Relaxed point defects in FeCo3B4 (Pm)

Each is one defect in a periodic cell, named by the atoms that it adds and removes. Nearby atoms may have rearranged, and its site needn't be the most stable one. Unless it was free, the lattice is the bulk crystal's, which may come from another functional.

Sb in place of one Fe atom (B48Co36Fe11Sb, net moment 8.6 μB), relaxed in r2SCAN:
96
Lattice="-7.7928 0 -5.1542 7.8948 0 -5.2442 -0.051 -9.0355 5.1992" pbc="T T T"
B 0.041 -1.574 -8.728
B -0.973 0 -8.314
Co 1.057 -3.028 -7.818
Co -2.885 0 -7.757
Co 1.027 0 -7.756
Co -0.924 -4.524 -7.056
Co 2.996 -1.5 -7.098
Co -0.924 -1.538 -6.972
B 1.073 -4.513 -6.334
B -2.857 -1.519 -6.29
B 1.08 -1.52 -6.304
B -5.629 0 -6.08
B 5.696 0 -6.106
B 2.026 -3.017 -5.97
B -1.915 -3.031 -5.937
B -1.898 0 -5.923
B 2.012 0 -5.935
Fe 0.063 -5.996 -5.19
Fe -3.868 -3.007 -5.174
Fe 0.069 -3.042 -5.194
Fe 3.991 -3.01 -5.228
Fe -3.844 0 -5.18
Fe 0.071 0 -5.188
Fe 3.937 0 -5.209
Co -1.916 -7.568 -4.454
Co 1.929 -7.601 -4.499
Co 2.012 -4.521 -4.463
Co 2 -1.523 -4.453
Co 5.928 -1.468 -4.499
Co -5.915 -1.434 -4.454
Co -1.934 -4.514 -4.437
Co -1.916 -1.524 -4.437
B -3.902 -4.513 -3.668
B 0.007 -4.526 -3.692
B 3.942 -4.523 -3.713
B -3.921 -1.508 -3.685
B 0.021 -1.518 -3.705
B 3.942 -1.509 -3.724
B -0.01 -7.461 -3.529
B 2.948 -6.025 -3.366
B 2.969 -3.029 -3.375
B 6.855 -3.031 -3.376
B -0.963 0 -3.378
B 2.969 0 -3.365
B -4.875 -6.007 -3.33
B -0.989 -6.004 -3.331
B -4.896 -3.011 -3.321
B -0.966 -3.021 -3.343
B -4.906 0 -3.313
Co 4.91 -6.034 -2.655
Co -2.95 0 -2.676
Co -2.923 -6.022 -2.6
Co 1.006 -6.007 -2.618
Co -2.934 -3.002 -2.61
Co 0.994 -3.041 -2.643
Co 4.921 -3.014 -2.645
Co 1.018 0 -2.643
Co -4.852 -7.486 -1.861
Co 2.945 -7.536 -1.899
Co -0.975 -4.512 -1.856
Co 2.963 -4.526 -1.878
Co -0.954 -1.484 -1.855
Co 2.992 -1.55 -1.906
Co -0.975 -7.498 -1.773
Co -4.881 -4.509 -1.833
B 1.107 -1.6 -1.256
B 4.89 -7.498 -1.185
B -6.736 -7.436 -1.211
B 4.941 -4.526 -1.162
B -2.908 -7.516 -1.09
B 1.029 -7.516 -1.104
B -2.903 -4.509 -1.117
B 1.022 -4.523 -1.135
B -2.953 -1.537 -1.14
B 1.975 -6.019 -0.771
B 5.888 -6.024 -0.796
B -1.956 -3.011 -0.751
B 1.975 -3.044 -0.765
B -5.869 -5.991 -0.72
B -1.966 -6.005 -0.738
Sb -0.064 0 -0.052
Fe -3.919 -6.029 0.025
Fe 0.018 -5.994 0.005
Fe 3.94 -6.026 -0.029
Fe 0.012 -3.04 0.009
Co 1.949 -7.512 0.746
Co 1.961 -4.515 0.736
Co -1.967 -7.512 0.762
Co -1.985 -4.521 0.763
B -3.972 -7.528 1.514
B -0.03 -7.518 1.495
B 3.891 -7.527 1.475
B -0.044 -4.51 1.507
B -1.017 -6.015 1.856
Co 0.943 -5.995 2.556
Co -1.005 -7.551 3.344

Sb in place of one Co atom (B48Co35Fe12Sb, net moment 10.1 μB), relaxed in r2SCAN:
96
Lattice="-7.7928 0 -5.1542 7.8948 0 -5.2442 -0.051 -9.0355 5.1992" pbc="T T T"
B 0.063 -1.5 -8.887
B -0.959 -0.028 -8.518
Co 1.041 -2.998 -7.828
Co -0.908 -4.506 -7.06
Co 3.009 -1.54 -7.053
Co -0.926 -1.495 -7.049
B 1.042 -4.498 -6.346
B -2.865 -1.506 -6.305
B 1.069 -1.516 -6.327
B -5.841 -0.065 -6.09
B 2.008 -3.022 -5.966
B 2.019 -0.012 -5.958
B 5.938 -0.009 -5.985
B -1.903 -3.004 -5.948
B -1.924 -0.003 -5.938
Fe 0.052 -8.99 -5.203
Fe 0.052 -6.07 -5.203
Fe -3.858 -3.012 -5.174
Fe 0.06 -3.006 -5.202
Fe 3.986 -3.012 -5.219
Fe 0.067 -0.023 -5.209
Fe 3.986 -0.021 -5.228
Co -1.98 -7.53 -4.461
Co 1.995 -4.534 -4.473
Co 2.005 -1.523 -4.467
Co 5.927 -1.507 -4.48
Sb 1.944 -7.53 -4.398
Co -1.917 -4.516 -4.435
Co -5.849 -1.49 -4.428
Co -1.936 -1.506 -4.445
B -3.903 -4.514 -3.668
B 0.012 -4.523 -3.688
B 3.956 -4.481 -3.718
B -3.888 -1.543 -3.673
B 0.009 -1.528 -3.705
B 3.941 -1.51 -3.713
B -0.225 -7.53 -3.583
B 2.955 -3.011 -3.364
B 6.877 -3.002 -3.378
B -0.962 -0.019 -3.362
B 2.962 -0.012 -3.386
B -4.882 -6.011 -3.341
B -1.01 -5.996 -3.319
B -4.889 -3.012 -3.319
B -0.967 -3.022 -3.333
B 3.072 -5.917 -3.219
B -4.772 -0.107 -3.174
Co 0.984 -0.03 -2.696
Co -2.945 -9.028 -2.586
Co 1.001 -9.018 -2.617
Co -2.945 -6.031 -2.586
Co 1.001 -6.042 -2.617
Co 4.96 -5.981 -2.612
Co -2.923 -3.023 -2.598
Co 0.99 -3.026 -2.629
Co 4.921 -3.001 -2.642
Co -2.883 -0.043 -2.567
Co -4.912 -7.53 -1.889
Co 2.983 -7.53 -1.855
Co 2.958 -4.484 -1.854
Co -0.959 -1.518 -1.86
Co 2.963 -1.527 -1.881
Co -0.996 -7.53 -1.773
Co -4.881 -4.497 -1.836
Co -0.977 -4.528 -1.849
B -6.906 -7.53 -1.313
B 4.95 -7.53 -1.159
B -2.936 -7.53 -1.104
B 1.018 -7.53 -1.099
B -2.916 -4.517 -1.106
B 1.018 -4.508 -1.128
B 4.956 -4.496 -1.14
B -2.888 -1.528 -1.095
B 0.991 -1.526 -1.146
B -5.892 -5.959 -0.891
B 1.968 -6.011 -0.759
B 5.887 -6.015 -0.786
B 1.957 -3.002 -0.767
B -1.975 -6.021 -0.739
B -1.954 -3.02 -0.749
Fe -3.959 -8.984 0.043
Fe -3.959 -6.076 0.043
Fe 0.016 -6.001 -0.01
Fe 3.935 -6.003 -0.029
Fe 0.009 -3.017 -0.002
Co -1.956 -7.53 0.749
Co 1.952 -7.53 0.724
Co 1.954 -4.501 0.732
Co -1.987 -4.518 0.754
B -0.022 -7.53 1.479
B 3.884 -7.53 1.453
B -0.043 -4.496 1.494
B -3.734 -7.53 1.66
B -1.013 -6.004 1.837
Co 0.933 -5.994 2.503
Co -1.032 -7.53 3.292

Sb in place of one B atom (B47Co36Fe12Sb, net moment 12 μB), relaxed in r2SCAN:
96
Lattice="-7.7928 0 -5.1542 7.8948 0 -5.2442 -0.051 -9.0355 5.1992" pbc="T T T"
Fe 0.126 0 -10.365
B 0.017 -1.528 -8.892
B -0.999 0 -8.553
Sb 2.8 0 -8.519
Co 1.032 -2.983 -7.809
Co -2.893 0 -7.814
Co 0.763 0 -7.623
Co -0.914 -4.51 -7.06
Co -0.965 -1.55 -7.038
Co 3.029 -1.665 -6.908
B 1.052 -4.507 -6.359
B -2.859 -1.524 -6.338
B 1.041 -1.537 -6.26
B -1.898 -3.029 -5.959
B -1.88 0 -5.979
B 5.964 0 -5.972
B 1.991 -3.048 -5.914
B -5.847 0 -5.946
B 2.024 0 -5.901
Fe -3.805 0 -5.298
Fe 0.029 -5.992 -5.224
Fe -3.844 -3.061 -5.214
Fe 4.001 -3.06 -5.182
Fe 0.062 -3.039 -5.191
Fe 0.061 0 -5.193
Fe 3.993 0 -5.222
Co 1.931 -7.306 -4.601
Co -5.913 -1.729 -4.556
Co 1.99 -4.564 -4.468
Co -1.901 -1.523 -4.474
Co 5.907 -1.521 -4.484
Co -1.937 -7.514 -4.439
Co -1.908 -4.519 -4.432
Co 2.003 -1.515 -4.437
B -0.034 -7.508 -3.693
B -3.905 -4.521 -3.66
B 0.017 -4.532 -3.686
B 3.939 -4.514 -3.705
B -3.729 -1.665 -3.727
B 0.022 -1.515 -3.692
B 3.934 -1.517 -3.704
B 2.951 -3.029 -3.356
B 6.864 -3.02 -3.378
B 2.954 0 -3.365
B -4.892 -6.006 -3.311
B -0.98 -6.016 -3.333
B 2.986 -6.018 -3.345
B -4.858 -3.017 -3.3
B -0.953 -3.024 -3.336
B -0.94 0 -3.344
Co 0.994 -3.033 -2.651
Co 0.981 -6.052 -2.61
Co -2.945 -6.006 -2.598
Co 4.959 -5.99 -2.639
Co -2.885 -3.046 -2.594
Co 4.899 -3.029 -2.643
Co -2.814 0 -2.572
Co 0.995 0 -2.637
Co 2.949 -4.557 -1.883
Co -0.965 -4.526 -1.861
Co -0.945 -1.517 -1.859
Co 2.94 -1.509 -1.888
Co -4.904 -7.527 -1.843
Co -1.016 -7.485 -1.839
Co -4.894 -4.479 -1.838
Co 2.978 -7.371 -1.709
B -6.849 -7.521 -1.16
B 1.001 -4.528 -1.159
B 4.954 -4.521 -1.157
B 0.995 -1.514 -1.205
B -2.91 -7.511 -1.139
B 0.99 -7.499 -1.061
B 4.972 -7.519 -1.145
B -2.89 -4.515 -1.112
B -2.872 -1.517 -1.101
B 1.976 -3.059 -0.868
B -5.868 -5.976 -0.823
B -1.949 -6.006 -0.76
B 5.887 -6.013 -0.796
B -1.957 -3.022 -0.751
B 1.94 -5.987 -0.715
Fe -3.895 -5.974 -0.015
Fe 0.011 -5.996 0.009
Fe 3.95 -5.976 0.017
Fe -0.022 -3.044 -0.025
Co -1.952 -7.513 0.726
Co 1.939 -4.472 0.731
Co 1.952 -7.52 0.762
Co -1.959 -4.517 0.767
B -0.029 -7.521 1.507
B 3.883 -7.519 1.495
B -3.78 -7.37 1.472
B -0.035 -4.503 1.513
B -1.004 -6.012 1.863
Co 0.943 -6.002 2.548
Co -0.996 -7.519 3.34
